Relaxed structures from a DFT study of the etch step (*O)3Si(OH) + HF(g) + HF(g) → (*O)2SiF(OH) + *OH + HF(g) (HF breaking the Si-O back bond, with a second HF as the proton's relay) on amorphous SiO2 with 4.1 OH per nm²

They can include metastable forms and reference structures, such as a clean host or a free molecule. Learned potentials proposed many of the starting structures, and made any amorphous part.

A slab (FH13O60Si29), relaxed in r2SCAN+rVV10 with the first 34 atoms held:
103
Lattice="12.0481 0 0 -0.1842 12.0409 0 0 0 25" pbc="T T F"
H 6.495 8.504 6
H 1.397 2.37 6.221
H 5.891 4.253 6.189
H 11.44 11.547 6.236
O 0.269 11.59 6.618
O 0.771 2.226 6.933
O 8.161 3.645 7.092
H 10.634 4.226 7.212
Si 6.606 3.958 7.436
Si 6.571 8.685 7.449
Si 0.771 0.764 7.654
O 7.192 10.182 7.744
H 2.94 4.14 7.884
Si 9.444 3.98 8.027
O 5.941 2.668 8.148
O 7.549 7.546 8.092
O 5.076 8.57 8.086
O 2.237 0.405 8.21
O 6.488 5.182 8.481
O 9.145 0.083 8.704
O 11.695 0.874 8.784
O 9.067 5.368 8.81
O 3.884 10.753 8.875
O 9.703 2.679 8.951
Si 7.654 6.183 8.968
Si 7.948 10.878 9
Si 3.326 0.06 9.346
Si 10.2 1.178 9.301
Si 4.285 9.267 9.312
O 8.806 9.659 9.647
O 2.968 8.441 9.835
O 6.863 11.426 10.101
O 5.329 9.28 10.562
O 2.308 11.819 10.685
Si 2.983 4.284 9.34
O 2.888 5.871 9.525
O 4.457 1.174 9.655
Si 5.346 2.524 9.659
O 4.379 3.769 9.972
O 1.808 3.527 10.16
O 7.383 6.407 10.558
Si 2.897 7.034 10.614
O 6.507 2.609 10.793
O 10.29 1.056 10.907
Si 9.209 9.488 11.197
O 10.685 10.058 11.415
O 11.698 3.168 11.473
O 1.547 6.98 11.47
O 4.261 6.98 11.504
Si 1.248 3.278 11.663
O 9.097 7.956 11.692
Si 7.086 11.455 11.719
O 8.997 3.158 11.767
Si 10.402 2.336 11.908
Si 5.028 8.366 11.892
Si 7.567 2.412 11.998
Si 7.741 7.087 11.975
Si 2 0.269 12.142
O 7.915 0.838 12.072
O 8.162 10.321 12.09
O 1.936 1.905 12.248
H 10.755 6.711 12.337
O 11.32 5.934 12.413
O 0.321 11.783 12.39
O 6.482 7.992 12.479
O 1.503 4.589 12.616
Si 0.858 6.1 12.647
O 3.991 9.155 12.837
Si 11.348 10.617 12.773
O 5.855 11.262 12.757
O 8.116 6.139 13.23
O 2.739 11.539 13.231
O 10.659 1.861 13.43
O -0.017 9.307 13.417
O 7.047 2.765 13.489
O 10.242 11.275 13.766
Si 3.32 10.172 13.902
O 1.164 6.961 14.002
Si 10.195 0.694 14.442
Si 5.88 11.256 14.415
Si 0.862 8.477 14.495
O 2.206 9.34 14.729
O 8.664 0.99 14.836
Si 8.339 6.61 14.779
Si 7.283 1.878 14.851
O 9.688 7.541 14.869
O 4.483 10.628 14.913
O 6.149 0.73 14.954
O 7.022 10.25 14.982
H 6.976 8.357 15.223
H 7.931 10.516 15.162
O 7.092 7.409 15.405
O 8.561 5.236 15.641
O 11.108 0.603 15.789
O -0.023 8.401 15.852
H 7.546 3.757 15.957
O 7.224 2.853 16.118
Si 10.428 8.317 16.083
O 9.768 9.781 16.293
H 11.072 1.325 16.419
H 10.348 10.546 16.391
H 8.916 5.395 16.522
F 10.178 7.44 17.38

A slab (FH13O60Si29), relaxed in r2SCAN+rVV10 with the first 34 atoms held:
103
Lattice="12.0481 0 0 -0.1842 12.0409 0 0 0 25" pbc="T T F"
H 6.495 8.504 6
H 1.397 2.37 6.221
H 5.891 4.253 6.189
H 11.44 11.547 6.235
O 0.269 11.591 6.618
O 0.771 2.226 6.933
O 8.161 3.645 7.092
H 10.633 4.226 7.212
Si 6.606 3.958 7.436
Si 6.571 8.685 7.449
Si 0.771 0.764 7.654
O 7.192 10.182 7.744
H 2.94 4.14 7.884
Si 9.444 3.98 8.027
O 5.941 2.668 8.148
O 7.549 7.546 8.092
O 5.076 8.57 8.086
O 2.237 0.405 8.21
O 6.488 5.182 8.481
O 9.145 0.083 8.704
O 11.695 0.874 8.784
O 9.067 5.368 8.81
O 3.884 10.753 8.875
O 9.703 2.679 8.951
Si 7.654 6.183 8.968
Si 7.948 10.878 9.001
Si 3.326 0.06 9.347
Si 10.2 1.178 9.301
Si 4.285 9.267 9.312
O 8.806 9.659 9.647
O 2.968 8.441 9.835
O 6.863 11.426 10.101
O 5.329 9.28 10.562
O 2.308 11.819 10.685
Si 2.989 4.294 9.341
O 2.898 5.881 9.534
O 4.461 1.177 9.66
Si 5.356 2.528 9.667
O 4.382 3.772 9.973
O 1.81 3.535 10.16
O 7.327 6.418 10.539
Si 2.83 7.043 10.626
O 6.517 2.64 10.808
O 10.368 1.079 10.899
Si 9.211 9.47 11.217
O 1.429 6.898 11.43
O 11.713 3.298 11.543
O 10.709 9.952 11.531
O 4.15 7.026 11.582
O 9.047 3.18 11.745
Si 1.284 3.307 11.677
O 9.001 7.958 11.726
Si 7.123 11.502 11.7
Si 10.45 2.362 11.883
Si 4.971 8.405 11.903
O 7.975 0.88 12.015
Si 7.608 2.45 11.997
Si 7.65 7.091 11.968
O 8.201 10.379 12.091
Si 2.026 0.258 12.158
O 1.867 1.886 12.235
O 6.417 8.025 12.48
O 0.425 11.615 12.488
O 1.683 4.582 12.637
O 5.881 11.354 12.722
Si 1.083 6.11 12.813
O 3.975 9.264 12.82
Si 11.414 10.477 12.891
O 11.55 5.941 13.16
O 7.881 6.074 13.196
O 2.898 11.705 13.234
O 10.762 1.799 13.37
O 7.153 2.79 13.51
O 0.016 9.181 13.593
Si 3.416 10.317 13.91
O 10.324 11.203 13.878
O 1.665 7.083 13.984
H 10.599 3.318 14.339
Si 5.973 11.346 14.373
Si 10.313 0.676 14.451
O 10.098 4.117 14.556
Si 10.805 5.555 14.552
Si 1.099 8.497 14.603
H 8.103 10.706 14.581
O 8.756 0.93 14.76
Si 8.068 6.505 14.77
O 2.275 9.586 14.761
O 6.228 0.801 14.941
Si 7.424 1.89 14.862
O 7.224 10.413 14.851
O 4.626 10.668 14.914
O 9.681 6.623 14.965
H 7.301 8.728 14.991
O 7.28 7.794 15.269
O 11.279 0.961 15.71
O 7.463 5.334 15.74
F 11.924 5.579 15.69
H 7.588 3.736 16.053
O 0.449 8.276 16.056
O 7.47 2.771 16.182
H 6.75 5.661 16.296
H 0.271 7.375 16.337
H 11.198 0.446 16.514
